Relaxed structures from a DFT study of these cases:
- a Si vacancy with added 2 H near the interface of SiO2 on the polar faces of 4H-SiC
- a Si vacancy near the interface of SiO2 on the polar faces of 4H-SiC

They can include metastable forms and reference structures, such as a clean host or a free molecule. Learned potentials proposed many of the starting structures, and made any amorphous part.

A periodic cell (C91H10O63Si119, charge -2), relaxed in r2SCAN:
283
Lattice="11.0972 0 0 -0.4268 11.089 0 -0.8096 0.6209 25.9901" pbc="T T T"
C 4.06 4.632 0.495
C 4.931 1.631 0.635
C 3.169 7.623 0.619
C 7.96 1.038 0.725
C 1.884 2.379 0.746
C 0.971 5.298 0.718
C 6.157 6.859 0.689
C 8.274 9.024 0.69
C 2.316 10.557 0.747
C 10.849 0.108 0.751
C 10.013 3.049 0.772
C 7.032 3.887 0.765
C 9.182 6.063 0.804
C 0.182 8.285 0.79
C 5.302 9.813 0.77
Si 3.624 2.894 1.229
Si 2.753 5.85 1.169
Si 6.596 2.172 1.342
Si 5.738 5.126 1.291
Si 7.853 7.318 1.347
Si 4.877 8.083 1.329
Si 1.894 8.815 1.339
Si 7.032 10.318 1.267
Si 1.458 0.659 1.373
Si 0.605 3.576 1.378
Si 8.736 4.314 1.385
Si -0.226 6.582 1.429
Si 9.982 9.495 1.371
Si 4.033 11.039 1.357
Si 9.631 1.362 1.488
C 3.62 2.895 3.148
C 2.751 5.84 3.114
C 1.467 0.666 3.246
C 6.595 2.147 3.222
C 0.617 3.606 3.249
C 5.728 5.108 3.183
C 7.876 7.316 3.222
C 4.878 8.069 3.205
C 1.905 8.803 3.22
C 9.999 9.518 3.244
C 7.034 10.309 3.179
C 4.034 11.033 3.229
C 9.601 1.385 3.317
C 8.736 4.352 3.251
C -0.221 6.569 3.276
Si 5.309 3.382 3.839
Si 2.34 4.121 3.818
Si 4.449 6.339 3.824
Si 6.591 8.567 3.837
Si 6.171 0.425 3.858
Si 3.183 1.175 3.853
Si 0.21 1.893 3.918
Si 8.298 2.629 3.889
Si 10.446 4.841 3.891
Si 7.439 5.591 3.853
Si 1.497 7.069 3.852
Si 9.583 7.801 3.887
Si 3.607 9.302 3.866
Si 0.617 10.024 3.877
Si 8.726 10.747 3.896
C 6.17 0.414 5.742
C 3.182 1.171 5.745
C 5.313 3.374 5.729
C 2.343 4.12 5.717
C 7.444 5.592 5.734
C 4.457 6.34 5.717
C 1.496 7.071 5.736
C 6.592 8.562 5.726
C 3.61 9.3 5.749
C 0.2 1.896 5.784
C 8.297 2.629 5.761
C 10.445 4.848 5.762
C 9.589 7.805 5.759
C 0.619 10.029 5.76
C 8.725 10.753 5.767
Si 1.481 0.666 6.407
Si 9.579 1.393 6.391
Si 6.586 2.133 6.381
Si 3.611 2.89 6.388
Si 0.642 3.627 6.386
Si 8.73 4.36 6.378
Si 5.73 5.105 6.36
Si 2.766 5.838 6.387
Si -0.21 6.578 6.381
Si 7.87 7.326 6.365
Si 4.886 8.063 6.39
Si 1.908 8.799 6.395
Si 10.012 9.529 6.406
Si 7.017 10.274 6.398
Si 4.035 11.024 6.391
C 8.735 4.358 8.245
C 5.731 5.101 8.224
C -0.204 6.584 8.247
C 7.871 7.33 8.225
C 1.478 0.672 8.286
C 9.577 1.391 8.254
C 6.583 2.123 8.254
C 3.614 2.885 8.276
C 0.645 3.629 8.254
C 2.765 5.832 8.256
C 4.888 8.059 8.272
C 1.906 8.807 8.258
C 10.009 9.534 8.28
C 7.016 10.279 8.274
C 4.032 11.025 8.269
Si 6.994 3.855 8.844
Si 9.17 6.119 8.84
Si 7.874 0.91 8.925
Si 4.879 1.652 8.944
Si 1.91 2.402 8.929
Si 10.042 3.107 8.858
Si 4.035 4.615 8.921
Si 1.068 5.351 8.93
Si 6.17 6.82 8.886
Si 0.21 8.306 8.922
Si 8.291 9.043 8.915
Si 5.304 9.786 8.925
Si 2.334 10.518 8.922
Si -0.663 11.264 8.915
Si 3.169 7.56 8.967
C 10.048 3.09 10.713
C 6.995 3.827 10.689
C 9.173 6.121 10.683
C 6.252 6.735 10.745
C 3.053 7.532 10.749
C 7.884 0.915 10.83
C 1.905 2.408 10.829
C 4.042 4.617 10.82
C 1.048 5.319 10.827
C 0.17 8.315 10.801
C 8.28 9.045 10.806
C 5.321 9.897 10.794
C 2.324 10.527 10.803
C -0.671 11.276 10.8
C 4.873 1.671 10.864
Si 8.736 4.357 11.11
H 5.452 7.354 11.16
H 4.988 8.936 11.2
Si 1.475 0.67 11.414
Si 6.608 2.154 11.45
Si 5.78 5.07 11.404
Si 2.782 5.903 11.443
Si -0.241 6.565 11.4
Si 7.885 7.297 11.42
Si 1.933 8.764 11.414
Si 10.001 9.541 11.404
Si 9.586 1.426 11.456
Si 3.599 2.921 11.496
Si 0.602 3.623 11.46
Si 7.011 10.275 11.471
Si 4.011 11.018 11.488
C 8.741 4.346 12.834
C 1.478 0.68 13.273
C 5.817 5.088 13.293
C -0.277 6.538 13.305
C 7.903 7.28 13.324
C 1.888 8.799 13.304
C 10.014 9.566 13.271
C 9.589 1.459 13.433
C 6.623 2.177 13.379
C 0.57 3.629 13.417
C 2.791 5.869 13.359
C 7.026 10.284 13.363
C 4.017 10.991 13.409
C 3.583 2.928 13.459
C 4.934 8.079 13.705
Si 7.634 5.448 13.809
Si 8.357 2.883 13.881
Si 10.202 4.801 13.853
Si 1.44 7.078 13.896
Si 9.605 7.819 13.859
Si 0.627 10.036 13.883
Si 8.733 10.785 13.939
Si 6.164 0.426 13.964
Si 3.169 1.152 13.961
Si 0.23 1.88 13.996
Si 5.35 3.414 13.959
Si 2.26 4.217 14.031
Si 4.561 6.356 13.955
Si 6.622 8.524 14.039
Si 3.585 9.193 14.073
C 8.725 4.404 15.155
H 1.27 7.127 15.347
O 9.616 7.974 15.498
O 0.644 10.224 15.537
O 6.052 0.465 15.591
O 2.954 1.046 15.601
O 5.514 3.534 15.61
O 4.717 6.03 15.596
O 8.792 10.56 15.583
O 0.426 1.667 15.671
O 2.008 4.466 15.668
O 7.082 8.592 15.671
O 3.176 9.046 15.722
Si 8.571 9.043 16.147
Si 1.533 0.543 16.214
H 8.708 4.441 16.241
Si 5.163 4.812 16.535
Si 6.207 0.789 17.14
H 10.39 1.725 17.061
Si 2.416 5.11 17.099
O 2.466 6.724 17.141
Si 3.039 8.252 17.12
O 7.439 1.821 17.33
O 3.868 4.479 17.464
O 6.265 5.189 17.667
O 8.851 9.001 17.727
O 4.881 1.51 17.762
O 4.524 8.212 17.77
O 1.242 11.479 17.824
O 10.019 1.554 17.943
O 6.061 10.46 17.891
O 2.046 9.036 18.153
O 1.492 4.565 18.329
Si 8.612 2.172 18.377
O 8.736 3.79 18.546
Si 5.573 9.088 18.603
O 8.954 6.507 18.713
Si 8.408 8.024 18.925
Si 1.469 10.313 18.95
O 6.795 8.1 18.991
Si 4.538 2.224 19.175
O 2.967 2.573 19.336
Si 5.864 5.033 19.259
O 5.446 3.495 19.523
Si 8.69 5.104 19.491
Si 1.865 3.7 19.654
H 4.832 5.966 19.703
O 0.049 10.06 19.679
O 8.172 1.463 19.773
O 4.864 9.536 19.982
O 7.213 5.252 20.138
O 0.5 3.014 20.208
O 2.503 10.657 20.182
O 4.97 1.144 20.294
O 9.027 8.61 20.295
O 9.78 4.902 20.667
Si 4.06 10.744 20.663
Si 10.075 9.713 20.829
O 2.417 4.656 20.881
Si 8.659 1.186 21.278
Si -0.539 3.628 21.3
O 9.242 11.006 21.342
O 9.499 2.502 21.739
O 1.047 6.713 21.754
O -0.244 9.039 22.087
O 7.336 0.949 22.205
Si 1.641 5.258 22.174
O 4.52 10.652 22.221
O 0.394 4.238 22.505
Si 0.186 7.649 22.757
Si 5.614 11.522 23.057
O 9.959 6.802 23.2
O 2.527 5.518 23.506
O 5.208 1.566 23.824
O 1.137 7.922 24.047
O 8.834 4.459 24.089
O 4.101 3.7 24.213
O 9.767 2.031 24.311
O 5.077 5.99 24.3
O 3.932 8.179 24.261
O 6.671 8.249 24.268
O 2.385 10.115 24.326
O 8.707 10.375 24.324
O 6.162 10.657 24.296
O -0.002 11.235 24.323
O 2.615 1.583 24.358
Si 9.589 5.877 24.466
Si 3.675 5.177 24.604
Si 4.069 2.204 24.747
Si 5.318 7.512 24.816
Si 2.439 8.561 24.765
Si 7.312 9.672 24.831
Si 1.497 11.317 24.9
Si 9.632 11.624 24.882
Si 8.799 3.121 25.04
O 7.444 2.142 25.312
O -0.094 5.667 25.275
O 8.541 6.759 25.343
H 0.992 3.013 25.641
H 6.255 4.496 25.661
H -0.646 8.86 25.685
H 4.461 10.445 25.668

A periodic cell (C91H10O63Si119, charge -2), relaxed in r2SCAN:
283
Lattice="11.0972 0 0 -0.4268 11.089 0 -0.8096 0.6209 25.9901" pbc="T T T"
C 4.063 4.632 0.497
C 4.935 1.63 0.638
C 3.172 7.622 0.619
C 7.963 1.038 0.726
C 1.888 2.379 0.748
C 0.974 5.298 0.719
C 6.16 6.859 0.691
C 8.277 9.024 0.691
C 2.319 10.557 0.749
C 10.852 0.108 0.752
C 10.016 3.048 0.773
C 7.035 3.886 0.767
C 9.185 6.063 0.806
C 0.185 8.285 0.79
C 5.306 9.812 0.772
Si 3.628 2.894 1.231
Si 2.756 5.849 1.169
Si 6.599 2.171 1.344
Si 5.741 5.125 1.292
Si 7.856 7.318 1.348
Si 4.88 8.082 1.33
Si 1.897 8.815 1.34
Si 7.035 10.317 1.269
Si 1.461 0.659 1.374
Si 0.608 3.575 1.379
Si 8.74 4.313 1.386
Si -0.223 6.581 1.429
Si 9.985 9.495 1.371
Si 4.036 11.038 1.359
Si 9.635 1.362 1.489
C 3.624 2.895 3.15
C 2.754 5.839 3.114
C 1.47 0.666 3.246
C 6.598 2.147 3.224
C 5.732 5.107 3.184
C 7.879 7.315 3.223
C 4.881 8.068 3.205
C 1.908 8.802 3.22
C 10.003 9.518 3.244
C 7.037 10.308 3.18
C 4.037 11.032 3.23
C 9.605 1.385 3.317
C 0.622 3.606 3.25
C 8.739 4.351 3.252
C -0.218 6.568 3.276
Si 5.313 3.381 3.842
Si 2.344 4.121 3.819
Si 4.453 6.338 3.824
Si 1.5 7.069 3.849
Si 6.594 8.567 3.838
Si 6.174 0.425 3.862
Si 3.187 1.175 3.855
Si 0.213 1.892 3.918
Si 8.301 2.628 3.89
Si 10.448 4.841 3.89
Si 7.442 5.59 3.853
Si 9.586 7.802 3.885
Si 3.611 9.302 3.866
Si 0.621 10.024 3.877
Si 8.73 10.748 3.896
C 6.173 0.412 5.744
C 3.186 1.172 5.745
C 5.317 3.374 5.732
C 2.347 4.121 5.721
C 7.447 5.592 5.734
C 4.459 6.339 5.717
C 1.498 7.071 5.734
C 6.594 8.561 5.726
C 3.612 9.299 5.749
C 0.203 1.896 5.784
C 8.299 2.628 5.763
C 10.446 4.847 5.761
C 9.592 7.806 5.756
C 0.624 10.03 5.76
C 8.729 10.754 5.764
Si 1.486 0.668 6.406
Si 9.581 1.392 6.393
Si 6.588 2.129 6.388
Si 3.617 2.889 6.392
Si 0.644 3.626 6.384
Si 8.73 4.358 6.378
Si 5.733 5.104 6.362
Si 2.767 5.84 6.382
Si -0.21 6.578 6.374
Si 7.872 7.326 6.363
Si 4.89 8.064 6.39
Si 1.91 8.799 6.388
Si 10.014 9.532 6.402
Si 7.021 10.273 6.403
Si 4.037 11.023 6.397
C 8.735 4.356 8.245
C 5.734 5.104 8.229
C -0.206 6.583 8.24
C 7.875 7.33 8.221
C 1.481 0.673 8.285
C 9.579 1.392 8.255
C 6.584 2.119 8.26
C 3.619 2.888 8.281
C 0.648 3.629 8.252
C 2.762 5.839 8.262
C 4.893 8.063 8.271
C 1.904 8.801 8.258
C 10.014 9.537 8.275
C 7.025 10.274 8.267
C 4.029 11.021 8.266
Si 6.994 3.851 8.848
Si 9.169 6.116 8.834
Si 7.874 0.902 8.938
Si 1.916 2.403 8.929
Si 10.043 3.106 8.858
Si 4.041 4.615 8.924
Si 1.062 5.348 8.916
Si 6.178 6.827 8.886
Si 3.186 7.571 8.909
Si 0.201 8.307 8.906
Si 8.292 9.046 8.911
Si 2.34 10.522 8.92
Si -0.66 11.269 8.914
Si 4.883 1.64 8.959
Si 5.317 9.803 8.98
C 10.062 3.103 10.712
C 6.992 3.839 10.693
C 9.187 6.117 10.677
C 6.266 6.75 10.745
C 7.908 0.927 10.837
C 1.911 2.417 10.829
C 4.045 4.628 10.826
C 1.061 5.341 10.818
C 3.077 7.554 10.774
C 0.176 8.307 10.79
C 8.292 9.046 10.798
C 5.342 9.926 10.763
C 2.328 10.529 10.801
C -0.661 11.281 10.798
C 4.866 1.675 10.876
Si 8.737 4.357 11.109
H 5.61 7.515 11.167
H 4.015 7.949 11.177
Si 1.484 0.677 11.412
Si 6.61 2.149 11.447
Si 5.784 5.09 11.413
Si -0.244 6.565 11.4
Si 7.907 7.3 11.408
Si 1.878 8.812 11.427
Si 9.998 9.549 11.397
Si 6.967 10.261 11.443
Si 9.593 1.434 11.455
Si 3.609 2.917 11.502
Si 0.61 3.629 11.458
Si 2.771 5.857 11.467
Si 4.062 10.964 11.471
C 8.744 4.346 12.833
C 1.482 0.683 13.272
C 5.819 5.089 13.301
C -0.276 6.54 13.302
C 7.906 7.281 13.313
C 1.885 8.802 13.304
C 10.017 9.567 13.264
C 9.595 1.462 13.433
C 6.626 2.176 13.38
C 0.574 3.634 13.415
C 2.791 5.868 13.365
C 7.024 10.283 13.353
C 4.022 10.986 13.409
C 3.586 2.93 13.464
C 4.927 8.069 13.704
Si 7.638 5.451 13.808
Si 8.358 2.881 13.878
Si 10.202 4.801 13.854
Si 1.435 7.08 13.898
Si 9.603 7.823 13.853
Si 0.623 10.044 13.886
Si 8.725 10.785 13.928
Si 6.168 0.42 13.959
Si 3.179 1.146 13.957
Si 0.232 1.881 13.995
Si 5.356 3.409 13.962
Si 2.262 4.21 14.039
Si 4.568 6.353 13.969
Si 6.62 8.529 14.02
Si 3.592 9.2 14.073
C 8.73 4.407 15.154
H 1.272 7.13 15.349
O 9.614 7.974 15.492
O 0.642 10.229 15.538
O 6.056 0.465 15.59
O 2.959 1.045 15.599
O 5.517 3.531 15.614
O 4.71 6.023 15.606
O 8.791 10.557 15.574
O 0.433 1.674 15.67
O 2.007 4.468 15.672
O 7.078 8.587 15.657
O 3.17 9.042 15.719
Si 8.564 9.041 16.137
Si 1.538 0.548 16.213
H 8.715 4.445 16.24
Si 5.163 4.804 16.542
Si 6.208 0.788 17.137
H 10.389 1.726 17.059
Si 2.417 5.108 17.105
O 2.464 6.723 17.143
Si 3.038 8.252 17.119
O 7.439 1.821 17.331
O 3.866 4.473 17.468
O 6.264 5.187 17.671
O 8.844 8.997 17.718
O 4.883 1.508 17.762
O 4.523 8.214 17.766
O 1.245 11.482 17.823
O 10.02 1.553 17.941
O 6.062 10.459 17.89
O 2.044 9.037 18.151
O 1.492 4.564 18.334
Si 8.612 2.171 18.377
O 8.737 3.79 18.546
Si 5.573 9.087 18.601
O 8.954 6.505 18.712
Si 8.407 8.023 18.919
Si 1.47 10.315 18.948
O 6.794 8.097 18.989
Si 4.54 2.221 19.176
O 2.969 2.571 19.339
Si 5.865 5.03 19.264
O 5.448 3.492 19.525
Si 8.692 5.103 19.491
Si 1.866 3.697 19.658
H 4.832 5.963 19.707
O 0.049 10.064 19.677
O 8.174 1.462 19.773
O 4.865 9.534 19.982
O 7.215 5.25 20.14
O 0.501 3.011 20.212
O 2.505 10.656 20.181
O 4.973 1.141 20.295
O 9.028 8.612 20.287
O 9.783 4.901 20.666
Si 4.062 10.742 20.663
Si 10.075 9.713 20.826
O 2.418 4.652 20.885
Si 8.659 1.185 21.279
Si -0.539 3.627 21.302
O 9.243 11.005 21.343
O 9.499 2.501 21.741
O 1.05 6.711 21.756
O -0.244 9.036 22.083
O 7.336 0.947 22.206
Si 1.643 5.256 22.177
O 4.521 10.65 22.222
O 0.394 4.237 22.507
Si 0.189 7.648 22.757
Si 5.615 11.519 23.058
O 9.962 6.802 23.201
O 2.528 5.515 23.51
O 5.209 1.563 23.825
O 1.139 7.924 24.046
O 8.836 4.458 24.091
O 4.105 3.699 24.216
O 9.771 2.031 24.313
O 5.079 5.989 24.302
O 3.935 8.179 24.262
O 6.674 8.248 24.27
O 2.389 10.116 24.328
O 8.709 10.375 24.326
O 6.165 10.656 24.297
O 0.001 11.234 24.325
O 2.617 1.584 24.361
Si 9.592 5.876 24.467
Si 3.678 5.176 24.607
Si 4.072 2.204 24.749
Si 5.32 7.511 24.818
Si 2.442 8.561 24.766
Si 7.316 9.671 24.833
Si 1.5 11.317 24.902
Si 9.635 11.623 24.884
Si 8.802 3.121 25.041
O 7.447 2.142 25.313
O -0.09 5.666 25.276
O 8.545 6.759 25.344
H 0.997 3.012 25.643
H 6.258 4.494 25.663
H -0.643 8.859 25.685
H 4.464 10.445 25.67

A periodic cell (C91H10O63Si119, charge -1, net moment 1 μB), relaxed in r2SCAN:
283
Lattice="11.0972 0 0 -0.4268 11.089 0 -0.8096 0.6209 25.9901" pbc="T T T"
C 4.059 4.631 0.494
C 4.929 1.631 0.636
C 3.17 7.621 0.618
C 10.849 0.107 0.75
C 7.959 1.036 0.723
C 1.884 2.378 0.745
C 0.971 5.296 0.716
C 6.157 6.858 0.688
C 8.274 9.022 0.689
C 2.316 10.556 0.746
C 10.013 3.047 0.771
C 7.032 3.884 0.764
C 9.181 6.061 0.803
C 0.182 8.284 0.789
C 5.302 9.812 0.77
Si 3.623 2.894 1.226
Si 2.752 5.849 1.164
Si 6.595 2.17 1.339
Si 5.738 5.124 1.286
Si 7.853 7.316 1.344
Si 4.877 8.081 1.325
Si 1.894 8.814 1.335
Si 7.032 10.316 1.263
Si 1.458 0.657 1.369
Si 0.604 3.574 1.374
Si 8.736 4.312 1.381
Si -0.227 6.58 1.425
Si 9.982 9.494 1.367
Si 4.032 11.038 1.353
Si 9.631 1.36 1.485
C 3.619 2.893 3.148
C 2.75 5.838 3.113
C 1.466 0.665 3.245
C 6.594 2.144 3.222
C 0.617 3.604 3.249
C 5.728 5.105 3.182
C 7.876 7.314 3.221
C 4.878 8.066 3.203
C 1.904 8.801 3.219
C 9.999 9.517 3.244
C 7.033 10.306 3.179
C 4.034 11.031 3.228
C 9.601 1.383 3.317
C 8.736 4.35 3.25
C -0.222 6.566 3.274
Si 3.183 1.173 3.849
Si 5.309 3.379 3.834
Si 2.34 4.12 3.813
Si 7.439 5.588 3.847
Si 4.449 6.336 3.816
Si 1.496 7.067 3.844
Si 6.591 8.566 3.831
Si 6.17 0.423 3.856
Si 0.208 1.891 3.914
Si 8.297 2.627 3.885
Si 10.445 4.839 3.885
Si 9.583 7.8 3.88
Si 3.607 9.301 3.859
Si 0.617 10.023 3.871
Si 8.725 10.746 3.892
C 6.169 0.41 5.743
C 3.182 1.168 5.746
C 5.312 3.37 5.729
C 2.342 4.118 5.719
C 7.444 5.589 5.732
C 4.456 6.336 5.713
C 1.495 7.069 5.734
C 6.592 8.559 5.724
C 3.609 9.297 5.747
C 0.198 1.894 5.785
C 8.295 2.626 5.762
C 10.443 4.846 5.761
C 9.589 7.804 5.756
C 0.619 10.028 5.759
C 8.724 10.751 5.767
Si 1.48 0.666 6.4
Si 9.576 1.39 6.388
Si 6.584 2.128 6.379
Si 3.612 2.886 6.383
Si 0.64 3.625 6.379
Si 8.728 4.356 6.372
Si 5.73 5.099 6.35
Si 2.765 5.837 6.373
Si -0.213 6.576 6.37
Si 7.871 7.323 6.354
Si 4.887 8.06 6.375
Si 1.907 8.799 6.381
Si 10.01 9.529 6.397
Si 7.015 10.27 6.398
Si 4.034 11.02 6.391
C 8.732 4.355 8.246
C 5.731 5.095 8.221
C -0.206 6.583 8.244
C 7.875 7.327 8.218
C 1.475 0.672 8.286
C 9.573 1.39 8.256
C 6.58 2.116 8.259
C 3.614 2.883 8.279
C 0.644 3.629 8.254
C 2.763 5.835 8.258
C 4.896 8.055 8.265
C 1.904 8.805 8.257
C 10.011 9.534 8.278
C 7.014 10.271 8.275
C 4.027 11.016 8.271
Si 6.992 3.848 8.839
Si 9.168 6.115 8.83
Si 7.869 0.902 8.928
Si 4.878 1.639 8.949
Si 1.91 2.402 8.923
Si 10.039 3.105 8.854
Si 4.037 4.61 8.911
Si 1.062 5.349 8.912
Si 6.179 6.814 8.864
Si 3.187 7.571 8.906
Si 0.205 8.306 8.906
Si 8.29 9.043 8.904
Si 2.333 10.523 8.914
Si -0.666 11.267 8.909
Si 5.302 9.784 8.967
C 10.052 3.099 10.714
C 6.99 3.834 10.691
C 9.175 6.121 10.681
C 6.245 6.747 10.731
C 3.01 7.533 10.738
C 7.889 0.918 10.838
C 1.903 2.417 10.829
C 4.041 4.618 10.82
C 1.054 5.339 10.823
C 0.182 8.312 10.798
C 8.287 9.046 10.8
C 5.316 9.897 10.78
C 2.318 10.54 10.801
C -0.671 11.282 10.8
C 4.863 1.668 10.876
H 5.501 7.484 11.043
Si 8.732 4.357 11.107
Si 1.471 0.682 11.41
Si 6.602 2.149 11.447
Si 5.777 5.079 11.392
Si -0.247 6.569 11.398
Si 7.89 7.303 11.397
Si 1.907 8.822 11.427
Si 9.998 9.552 11.398
Si 6.97 10.257 11.44
Si 9.582 1.43 11.453
Si 3.599 2.912 11.496
Si 0.602 3.626 11.457
Si 2.779 5.857 11.457
Si 4.037 10.971 11.47
H 4.92 8.242 12.57
C 8.736 4.349 12.834
C 1.472 0.688 13.273
C 5.811 5.092 13.285
C -0.281 6.543 13.306
C 7.896 7.285 13.312
C 1.885 8.809 13.315
C 10.012 9.569 13.27
C 9.584 1.463 13.437
C 6.617 2.18 13.388
C 0.565 3.635 13.417
C 2.789 5.87 13.367
C 7.018 10.281 13.355
C 4.012 10.989 13.418
C 3.578 2.932 13.465
C 4.918 8.086 13.662
Si 7.634 5.449 13.811
Si 8.352 2.885 13.885
Si 10.195 4.803 13.857
Si 1.427 7.083 13.902
Si 9.602 7.826 13.858
Si 0.613 10.055 13.89
Si 8.726 10.789 13.936
Si 6.162 0.43 13.97
Si 3.163 1.157 13.963
Si 0.223 1.884 14
Si 5.345 3.414 13.964
Si 2.249 4.205 14.043
Si 4.549 6.302 13.965
Si 6.679 8.547 14.047
Si 3.535 9.253 14.118
C 8.719 4.412 15.158
H 1.274 7.139 15.352
O 9.586 7.969 15.496
O 0.653 10.227 15.542
O 6.053 0.447 15.596
O 2.953 1.044 15.602
O 5.506 3.591 15.608
O 4.759 6.114 15.599
O 8.769 10.548 15.579
O 0.426 1.673 15.67
O 2.002 4.483 15.67
O 7.05 8.582 15.674
O 3.234 9.017 15.738
Si 1.53 0.554 16.226
H 8.701 4.452 16.244
Si 8.552 9.039 16.16
Si 5.173 4.866 16.545
Si 6.21 0.773 17.149
H 10.389 1.744 17.077
Si 2.4 5.119 17.11
O 2.445 6.736 17.136
Si 3.044 8.249 17.159
O 7.44 1.807 17.327
O 3.869 4.529 17.448
O 6.268 5.24 17.674
O 8.824 8.992 17.732
O 4.88 1.493 17.757
O 4.525 8.194 17.803
O 1.236 11.492 17.831
O 10.014 1.546 17.95
O 6.061 10.438 17.889
O 2.048 9.062 18.149
O 1.488 4.565 18.333
Si 8.606 2.167 18.385
O 8.726 3.788 18.534
Si 5.573 9.082 18.635
O 8.953 6.501 18.711
Si 8.405 8.014 18.943
O 6.792 8.092 19.019
Si 1.464 10.331 18.964
Si 4.547 2.223 19.167
O 2.979 2.587 19.316
Si 5.875 5.04 19.27
O 5.465 3.494 19.479
Si 8.699 5.095 19.491
Si 1.87 3.699 19.661
H 4.836 5.957 19.729
O 0.044 10.064 19.679
O 8.163 1.46 19.777
O 4.855 9.546 19.997
O 7.225 5.247 20.145
O 0.512 3.001 20.211
O 2.5 10.674 20.188
O 4.974 1.154 20.295
O 9.036 8.603 20.299
O 9.798 4.891 20.653
Si 4.056 10.759 20.678
Si 10.076 9.713 20.839
O 2.421 4.659 20.88
Si 8.656 1.185 21.284
Si -0.529 3.619 21.302
O 9.236 11.003 21.341
O 9.502 2.498 21.735
O 1.046 6.712 21.75
O -0.238 9.041 22.089
O 7.334 0.951 22.209
Si 1.644 5.261 22.175
O 4.513 10.668 22.232
O 0.401 4.234 22.503
Si 0.188 7.646 22.759
Si 5.615 11.528 23.069
O 9.959 6.8 23.197
O 2.53 5.525 23.504
O 5.216 1.575 23.834
O 1.138 7.917 24.048
O 8.834 4.457 24.087
O 4.091 3.7 24.21
O 9.768 2.03 24.308
O 5.079 5.986 24.3
O 3.933 8.177 24.259
O 6.673 8.247 24.266
O 2.385 10.112 24.324
O 8.707 10.373 24.322
O 6.162 10.654 24.3
O -0.002 11.233 24.322
O 2.617 1.579 24.356
Si 9.588 5.875 24.464
Si 3.675 5.178 24.603
Si 4.066 2.206 24.748
Si 5.32 7.51 24.813
Si 2.44 8.558 24.763
Si 7.314 9.669 24.83
Si 1.497 11.314 24.897
Si 9.632 11.622 24.88
Si 8.799 3.119 25.037
O 7.447 2.137 25.312
O -0.095 5.664 25.273
O 8.541 6.758 25.342
H 0.992 3.011 25.64
H 6.255 4.493 25.66
H -0.647 8.859 25.684
H 4.46 10.444 25.667
